Relaxed structures: Pm-3m ThTe(110) on Fddd BaAu2P4(001)

4 cells of ThTe(110) on 3 of BaAu2P4(001), with [1-10] along [110]; the film is strained by +3.6% and +0.0% in the plane and −1.6% along its normal. The learned potential PET-MAD placed the film on the substrate, for up to three pairs of terminations. DFT then relaxed up to 6 Å on each side of the interface, with the rest of the substrate held and the rest of the film rigid, and the same atoms of each slab alone.

The interface (30 Au, 15 Ba, 60 P, 20 Te and 20 Th atoms), relaxed in r2SCAN+rVV10:
145
Lattice="5.5135 0 0 -0.5301 15.772 0 0 0 53.76" pbc="T T F"
Au 1.675 5.246 7.267
Au 3.336 10.503 7.267
Au -0.517 15.761 7.267
P 1.831 2.925 7.45
P 3.492 8.183 7.45
P -0.36 13.44 7.45
P 5.386 2.303 7.472
P 1.534 7.561 7.472
P 3.195 12.818 7.472
Ba 4.431 5.254 9.061
Ba 0.578 10.511 9.061
Ba 2.239 15.769 9.061
P 0.238 1.708 10.815
P 1.428 3.551 10.815
P 1.899 6.966 10.815
P 3.09 8.809 10.815
P 3.561 12.223 10.815
P 4.751 14.066 10.815
Au 3.59 2.629 10.964
Au -0.262 7.886 10.964
Au 1.399 13.144 10.964
Au 2.757 0 12.671
Au 4.418 5.257 12.671
Au 0.566 10.515 12.671
P 0.591 0.924 12.852
P 1.07 4.333 12.852
P 2.252 6.182 12.852
P 2.731 9.591 12.852
P 3.913 11.439 12.852
P 4.393 14.848 12.852
Ba 3.587 2.629 14.563
Ba -0.265 7.886 14.563
Ba 1.396 13.143 14.563
P 1.059 0.285 16.274
P 0.602 4.972 16.274
P 2.72 5.542 16.274
P 2.263 10.23 16.274
P 4.381 10.8 16.274
P 3.924 15.487 16.274
Au 0.831 2.629 16.455
Au 2.492 7.886 16.455
Au 4.153 13.143 16.455
Au 3.587 2.629 18.136
Au -0.265 7.886 18.136
Au 1.396 13.143 18.136
P 3.816 0.285 18.317
P 3.359 4.972 18.317
P -0.036 5.542 18.317
P 5.02 10.23 18.317
P 1.625 10.8 18.317
P 1.167 15.487 18.317
Ba 0.831 2.629 20.028
Ba 2.492 7.886 20.028
Ba 4.153 13.143 20.028
P 3.348 0.924 21.74
P 3.827 4.333 21.74
P 5.009 6.182 21.74
P -0.025 9.591 21.74
P 1.156 11.439 21.74
P 1.636 14.848 21.74
Au 0 0 21.92
Au 1.661 5.257 21.92
Au 3.322 10.515 21.92
Au 0.831 2.629 23.602
Au 2.492 7.886 23.602
Au 4.153 13.143 23.602
P 2.996 1.705 23.783
P 4.178 3.553 23.783
P 4.657 6.962 23.783
P 0.326 8.81 23.783
P 0.805 12.219 23.783
P 1.987 14.067 23.783
Ba 0 0 25.494
Ba 1.661 5.257 25.494
Ba 3.322 10.515 25.494
P 2.528 2.344 27.205
P 4.647 2.914 27.205
P 4.189 7.601 27.205
P 0.794 8.171 27.205
P 0.337 12.858 27.205
P 2.455 13.428 27.205
Au 2.757 0 27.386
Au 4.418 5.257 27.386
Au 0.565 10.515 27.386
Au 4.968 15.758 29.044
Au 1.613 5.265 29.085
Au 3.357 10.487 29.113
P 5.277 2.336 29.25
P 1.874 2.924 29.255
P 1.424 7.612 29.262
P 3.56 8.141 29.276
P 3.103 12.822 29.251
P -0.296 13.403 29.262
Ba 2.2 15.694 30.735
Ba 4.34 5.24 30.963
Ba 0.662 10.35 31.094
P 4.202 14.229 32.769
P 3.764 2.797 32.879
P 1.774 6.779 32.871
Au 0.849 13.381 32.872
Au 5.095 7.68 33.042
Au 0.43 2.074 33.13
P 2.911 8.661 33.142
P 3.004 12.426 33.169
P 2.546 1.126 33.513
Th 2.715 14.57 35.157
Th 2.847 6.839 35.482
Th 2.852 10.595 35.477
Th 3.024 2.844 35.632
Te 0.195 4.775 35.775
Te 0.221 0.731 35.939
Te 0.11 8.774 35.892
Te 0.007 12.563 35.889
Te 3.042 0.823 38.43
Th 0.225 2.781 38.412
Te 2.95 4.777 38.416
Th 0.167 6.721 38.394
Te 2.846 8.698 38.381
Th 0.027 10.667 38.43
Te 2.716 12.617 38.402
Th -0.153 14.574 38.439
Te 0.33 0.805 41.094
Th 3.021 2.777 41.094
Te 0.198 4.748 41.094
Th 2.888 6.72 41.094
Te 0.065 8.691 41.094
Th 2.756 10.662 41.094
Te -0.067 12.634 41.094
Th 2.623 14.606 41.094
Te 3.086 0.807 43.722
Te 2.953 4.75 43.722
Te 2.821 8.693 43.722
Te 2.688 12.636 43.722
Th 0.267 2.782 43.782
Th 0.134 6.725 43.782
Th 0.002 10.668 43.782
Th -0.131 14.611 43.782
Th 3.021 2.779 46.206
Th 2.889 6.722 46.206
Th 2.756 10.665 46.206
Th 2.624 14.608 46.206
Te 0.335 0.81 46.55
Te 0.202 4.753 46.55
Te 0.07 8.695 46.55
Te -0.063 12.639 46.55

The strained slab of Pm-3m ThTe(110) alone (20 Te and 20 Th atoms), relaxed in r2SCAN+rVV10:
40
Lattice="5.5135 0 0 -0.5301 15.772 0 0 0 24" pbc="T T F"
Te 0.33 0.799 6.529
Te 0.198 4.742 6.529
Te 0.065 8.685 6.529
Te -0.067 12.628 6.529
Th 3.02 2.771 6.806
Th 2.887 6.714 6.806
Th 2.755 10.657 6.806
Th 2.622 14.6 6.806
Te 3.087 0.8 9.318
Th 0.264 2.771 9.264
Te 2.954 4.743 9.318
Th 0.131 6.714 9.264
Te 2.821 8.686 9.318
Th -0.001 10.657 9.264
Te 2.689 12.629 9.318
Th -0.134 14.6 9.264
Te 0.33 0.799 12
Th 3.02 2.771 12
Te 0.197 4.742 12
Th 2.888 6.714 12
Te 0.065 8.685 12
Th 2.755 10.657 12
Te -0.068 12.628 12
Th 2.623 14.6 12
Te 3.085 0.801 14.628
Te 2.953 4.744 14.628
Te 2.82 8.687 14.628
Te 2.688 12.63 14.628
Th 0.266 2.776 14.688
Th 0.133 6.719 14.688
Th 0.001 10.662 14.688
Th -0.132 14.605 14.688
Th 3.021 2.773 17.112
Th 2.888 6.716 17.112
Th 2.756 10.659 17.112
Th 2.623 14.602 17.112
Te 0.334 0.804 17.457
Te 0.202 4.747 17.457
Te 0.069 8.69 17.457
Te -0.063 12.633 17.457
